Relaxed point defects in C5H4O2N4 (P-1)

Each is one defect in a periodic cell, named by the atoms that it adds and removes. Nearby atoms may have rearranged, and its site needn't be the most stable one. Unless it was free, the lattice is the bulk crystal's, which may come from another functional.

Co in place of one N atom (C40CoH32N31O16, charge +1, atomic moments summing to 1.1 μB), loosely relaxed in r2SCAN+rVV10:
120
Lattice="-5.779 7.8932 -0.0346 -2.1896 -2.4078 -10.9454 -8.8651 -7.5357 0.1986" pbc="T T T"
H -5.807 -0.743 -10.505
H -13.368 -0.48 -10.48
H -8.608 -6.907 -10.431
H -6.642 0.841 -10.44
O -7.715 -2.403 -10.232
H -12.653 1.081 -10.077
C -5.89 0.201 -9.968
C -13.556 0.468 -9.976
H -4.924 0.713 -10.03
O -14.785 -2.303 -9.874
N -10.111 0.223 -9.9
C -10.285 -0.88 -9.573
N -11.337 -7.675 -9.467
C -2.61 -1.257 -9.369
N -15.199 -3.317 -9.289
N -8.105 -3.085 -9.293
O -14.512 -4.32 -9.052
C -10.437 -2.197 -9.114
C -7.684 4.218 -9.054
C -9.465 -3.164 -8.959
C -2.778 -2.599 -8.995
C -6.225 -0.049 -8.557
O -7.308 -3.737 -8.527
C -13.844 0.243 -8.547
N -8.254 3.108 -8.546
N -3.921 -3.114 -8.438
N -11.515 -2.671 -8.419
H -4.771 -2.542 -8.244
H -12.369 -2.077 -8.213
C -9.484 3.466 -8.187
H -9.283 -5.934 -8.103
N -9.896 -4.153 -8.12
H -7.338 1.758 -8.107
H -10.495 1.618 -8.046
N -5.924 -1.147 -7.864
N -8.806 -6.784 -7.774
C -11.179 -3.851 -7.842
N -13.396 -0.756 -7.784
N -6.888 0.855 -7.777
H -12.11 -5.709 -7.483
C -10.447 2.57 -7.514
H -5.654 -4.871 -7.446
C -12.085 -4.702 -7.052
H -13.092 -4.289 -7.025
Co -8.147 -3.717 -6.694
C -6.384 -0.911 -6.613
C -8.841 -7.241 -6.483
O -9.064 -1.95 -6.512
O -2.811 -0.921 -6.478
C -13.869 -0.509 -6.542
C -7.007 0.338 -6.529
H -10.125 2.367 -6.487
N -6.746 4.061 -6.151
H -11.708 -4.793 -6.029
O -6.299 -3.119 -5.997
O -12.799 -2.285 -5.605
N -6.424 -1.892 -5.625
C -9.135 -2.713 -5.513
C -7.764 0.934 -5.511
C -9.504 -6.579 -5.442
N -13.575 -1.338 -5.428
N -3.362 -0.641 -5.396
C -7.374 4.61 -5.338
N -10.842 -0.302 -5.189
O -4.121 0.325 -5.228
O -11.58 0.653 -4.894
N -8.44 1.435 -4.707
N -10.074 -5.988 -4.615
O -6.664 -1.579 -4.454
H -4.962 3.017 -4.516
C -9.771 -2.32 -4.312
C -3.106 -1.491 -4.293
O -14.104 -1.044 -4.345
C -8.103 5.251 -4.326
H -6.52 -4.564 -4.171
C -10.537 -1.153 -4.138
H -3.683 2.374 -3.466
C -4.662 2.853 -3.475
H -11.011 2.557 -3.266
C -6.187 -4.821 -3.161
N -9.753 -2.921 -3.09
N -3.608 -1.242 -3.064
H -4.604 3.832 -2.989
N -8.155 4.812 -3.037
N -10.956 -1.05 -2.857
H -9.259 -3.81 -2.802
H -4.734 0.069 -2.757
C -5.679 2.026 -2.794
H -7.67 3.934 -2.692
H -6.069 -3.882 -2.612
C -7.207 -5.657 -2.502
N -5.547 0.695 -2.537
H -11.995 0.308 -2.407
N -6.876 2.464 -2.406
C -3.155 -2.228 -2.287
N -8.441 -5.254 -2.198
C -10.454 -2.124 -2.236
N -12.813 0.931 -2.199
C -6.712 0.251 -1.977
C -7.513 1.382 -1.916
C -9.054 -6.337 -1.674
C -13.983 0.459 -1.677
O -9.456 2.522 -1.583
O -11.066 -5.293 -1.49
C -6.931 -1.062 -1.533
N -8.848 1.452 -1.458
N -1.536 1.228 -1.448
C -14.176 -0.873 -1.28
N -5.44 5.553 -1.15
N -7.091 -2.141 -1.125
C -3.476 -2.415 -0.858
O -1.97 0.222 -0.856
O -9.33 0.432 -0.929
H -4.427 -2.952 -0.772
C -10.636 -2.415 -0.803
H -11.586 -2.942 -0.659
H -9.832 -3.048 -0.422
H -3.584 -1.441 -0.379
H -8.481 4.891 -0.395
H -10.688 -1.479 -0.247

Co in place of one N atom (C40CoH32N31O16, charge +3, atomic moments summing to 1.1 μB), loosely relaxed in r2SCAN+rVV10:
120
Lattice="-5.779 7.8932 -0.0346 -2.1896 -2.4078 -10.9454 -8.8651 -7.5357 0.1986" pbc="T T T"
H -8.771 -7.002 -10.483
H -13.394 -0.473 -10.533
H -5.713 -0.62 -10.447
H -6.661 0.909 -10.447
O -7.702 -2.265 -10.2
H -12.835 1.155 -10.131
N -10.29 0.367 -9.989
C -13.673 0.453 -10.032
O -14.775 -2.227 -9.906
C -5.892 0.323 -9.93
H -4.965 0.908 -9.947
C -10.43 -0.735 -9.644
N -11.364 -7.574 -9.502
C -2.62 -1.155 -9.39
N -15.184 -3.219 -9.28
N -8.125 -2.908 -9.263
C -10.494 -2.026 -9.097
O -14.498 -4.215 -9.013
C -2.769 -2.494 -8.999
C -7.666 4.328 -9.039
C -9.456 -2.898 -8.857
C -13.931 0.218 -8.602
O -7.373 -3.669 -8.523
C -6.27 0.078 -8.536
N -8.233 3.226 -8.512
N -3.911 -3.008 -8.44
N -11.557 -2.547 -8.412
H -4.77 -2.459 -8.264
H -9.523 -6.107 -8.206
H -12.453 -1.958 -8.237
C -9.468 3.577 -8.167
H -7.32 1.967 -8.089
N -9.848 -3.866 -7.945
N -6.091 -1.052 -7.863
H -10.392 1.694 -7.944
N -8.939 -6.851 -7.825
N -13.401 -0.722 -7.815
C -11.174 -3.643 -7.723
N -6.877 1.041 -7.745
H -5.667 -4.814 -7.548
C -10.435 2.687 -7.492
H -12.06 -5.525 -7.447
C -12.062 -4.535 -6.968
H -13.081 -4.15 -6.945
Co -8.291 -3.733 -6.794
C -6.571 -0.801 -6.62
C -13.854 -0.472 -6.565
C -8.91 -7.261 -6.516
O -2.777 -0.893 -6.494
C -7.065 0.524 -6.525
H -10.188 2.594 -6.428
O -9.809 -1.025 -6.334
O -6.683 -3.027 -6.113
N -6.62 4.141 -6.139
H -11.698 -4.673 -5.946
N -6.756 -1.766 -5.666
O -12.636 -2.132 -5.588
C -9.531 -6.567 -5.475
C -7.809 1.139 -5.508
N -13.481 -1.237 -5.426
N -3.382 -0.66 -5.429
C -9.137 -3.431 -5.316
N -10.428 -0.678 -5.31
O -4.216 0.249 -5.285
C -7.28 4.662 -5.332
O -11.108 0.329 -5.182
N -10.03 -5.9 -4.657
N -8.501 1.592 -4.688
O -7.001 -1.532 -4.49
H -4.878 2.967 -4.473
H -6.557 -4.798 -4.327
C -3.098 -1.494 -4.321
O -14.01 -0.948 -4.348
C -8.05 5.276 -4.333
C -9.66 -2.864 -4.228
C -10.291 -1.559 -4.169
H -3.633 2.279 -3.402
H -10.985 2.499 -3.383
C -4.597 2.786 -3.428
C -6.199 -4.948 -3.301
N -3.636 -1.276 -3.102
N -10.714 -1.284 -2.98
N -8.111 4.825 -3.047
N -9.745 -3.317 -2.924
H -4.529 3.758 -2.93
H -6.138 -3.966 -2.822
C -5.647 1.98 -2.771
H -4.724 0.009 -2.726
H -7.628 3.951 -2.7
C -7.151 -5.807 -2.568
H -9.228 -4.22 -2.563
H -11.864 0.236 -2.487
N -5.531 0.65 -2.499
N -6.851 2.431 -2.416
C -3.163 -2.247 -2.316
N -12.705 0.788 -2.275
N -8.378 -5.45 -2.196
C -10.339 -2.376 -2.198
C -6.71 0.224 -1.959
C -7.511 1.359 -1.931
C -13.838 0.279 -1.692
O -9.466 2.493 -1.655
C -8.939 -6.549 -1.647
O -2.08 2.024 -1.58
C -6.95 -1.083 -1.504
N -8.86 1.427 -1.519
N -1.412 1.002 -1.372
C -13.973 -1.053 -1.274
N -7.141 -2.156 -1.089
N -5.193 5.376 -1.12
O -9.362 0.397 -1.015
C -3.521 -2.449 -0.899
H -4.458 -3.015 -0.847
C -10.605 -2.477 -0.768
O -1.82 -0.006 -0.776
H -11.611 -2.909 -0.65
H -3.669 -1.48 -0.42
H -8.524 4.881 -0.411
H -9.887 -3.144 -0.285
H -10.62 -1.484 -0.315

Co in place of one N atom (C40CoH32N31O16, charge -2, atomic moments summing to 1.7 μB), loosely relaxed in r2SCAN+rVV10:
120
Lattice="-5.779 7.8932 -0.0346 -2.1896 -2.4078 -10.9454 -8.8651 -7.5357 0.1986" pbc="T T T"
O -7.488 -2.323 -10.544
H -5.981 -0.736 -10.457
H -6.933 0.769 -10.479
H -8.683 -6.985 -10.447
H -13.528 -0.621 -10.421
H -5.208 0.816 -10.074
H -12.736 0.937 -10.114
O -15.07 -2.317 -9.967
C -6.127 0.231 -9.976
C -13.658 0.366 -9.98
N -11.483 -7.651 -9.557
N -9.918 0.084 -9.643
N -6.642 4.197 -9.589
Co -7.673 -3.422 -9.4
C -2.796 -1.213 -9.409
O -5.986 3.15 -9.43
C -10.116 -1.012 -9.292
O -7.049 -4.846 -9.08
C -7.952 4.246 -9.086
C -3 -2.533 -8.993
C -9.445 -3.414 -8.889
C -10.321 -2.333 -8.886
C -6.442 0.028 -8.549
C -13.927 0.227 -8.535
N -8.535 3.178 -8.502
N -10.115 -4.493 -8.38
N -4.118 -2.977 -8.336
N -11.513 -2.793 -8.342
H -7.707 1.738 -8.163
H -9.391 -5.857 -8.094
H -4.913 -2.343 -8.081
H -12.319 -2.186 -8.119
C -9.714 3.608 -8.053
C -11.347 -4.089 -8.033
N -8.882 -6.785 -7.767
H -12.406 -5.914 -7.809
N -5.986 -0.973 -7.791
N -13.453 -0.764 -7.775
N -7.216 0.868 -7.821
H -10.716 1.792 -7.68
C -12.346 -4.93 -7.337
H -13.33 -4.463 -7.334
H -5.848 -4.652 -7.158
C -10.638 2.791 -7.243
C -6.485 -0.749 -6.555
C -8.882 -7.228 -6.477
O -2.744 -0.928 -6.501
C -13.9 -0.501 -6.53
C -7.269 0.399 -6.535
O -10.056 -0.736 -6.366
H -12.037 -5.093 -6.299
H -10.236 2.683 -6.229
N -6.725 4.038 -6.23
N -8.225 -3.735 -5.971
O -5.36 -2.498 -5.621
O -12.801 -2.266 -5.597
N -6.192 -1.577 -5.463
C -7.951 1.032 -5.493
C -9.561 -6.593 -5.43
N -13.592 -1.321 -5.428
N -3.323 -0.691 -5.416
C -7.322 4.589 -5.394
N -10.623 -0.48 -5.285
C -8.846 -3.131 -5.193
O -4.146 0.235 -5.248
O -11.431 0.458 -5.117
N -10.144 -6.07 -4.567
N -8.534 1.571 -4.64
H -4.829 2.983 -4.512
H -6.368 -4.715 -4.379
O -6.781 -1.344 -4.381
C -8.009 5.233 -4.363
C -3.016 -1.514 -4.32
O -14.127 -1.048 -4.333
C -9.56 -2.464 -4.193
C -10.338 -1.313 -4.188
H -3.551 2.346 -3.463
C -4.527 2.829 -3.471
H -10.86 2.55 -3.368
C -6.058 -4.863 -3.339
N -3.486 -1.269 -3.077
N -8.025 4.79 -3.066
N -10.832 -1.067 -2.954
H -4.46 3.814 -3.002
H -5.996 -3.875 -2.877
N -9.607 -2.908 -2.9
H -4.625 0.051 -2.751
C -5.544 2.016 -2.769
H -7.53 3.924 -2.715
C -7.069 -5.677 -2.632
H -9.107 -3.769 -2.554
H -11.91 0.257 -2.622
N -5.427 0.684 -2.525
N -12.708 0.896 -2.379
N -6.722 2.469 -2.353
C -3.005 -2.249 -2.306
N -8.264 -5.234 -2.243
C -10.369 -2.05 -2.18
C -6.578 0.259 -1.93
C -13.868 0.458 -1.794
C -7.369 1.393 -1.847
C -8.897 -6.307 -1.717
C -6.827 -1.072 -1.561
O -9.302 2.545 -1.508
O -10.852 -5.18 -1.396
C -14.102 -0.868 -1.414
N -8.697 1.468 -1.388
N -10.221 -6.245 -1.255
N -7.033 -2.184 -1.291
N -5.422 5.562 -1.296
C -3.274 -2.411 -0.865
O -1.829 0.256 -0.929
O -9.197 0.435 -0.903
H -4.199 -2.973 -0.713
C -10.654 -2.213 -0.741
H -11.559 -2.811 -0.604
H -3.408 -1.429 -0.413
H -8.247 4.938 -0.404
H -10.823 -1.239 -0.283
H -9.831 -2.724 -0.236
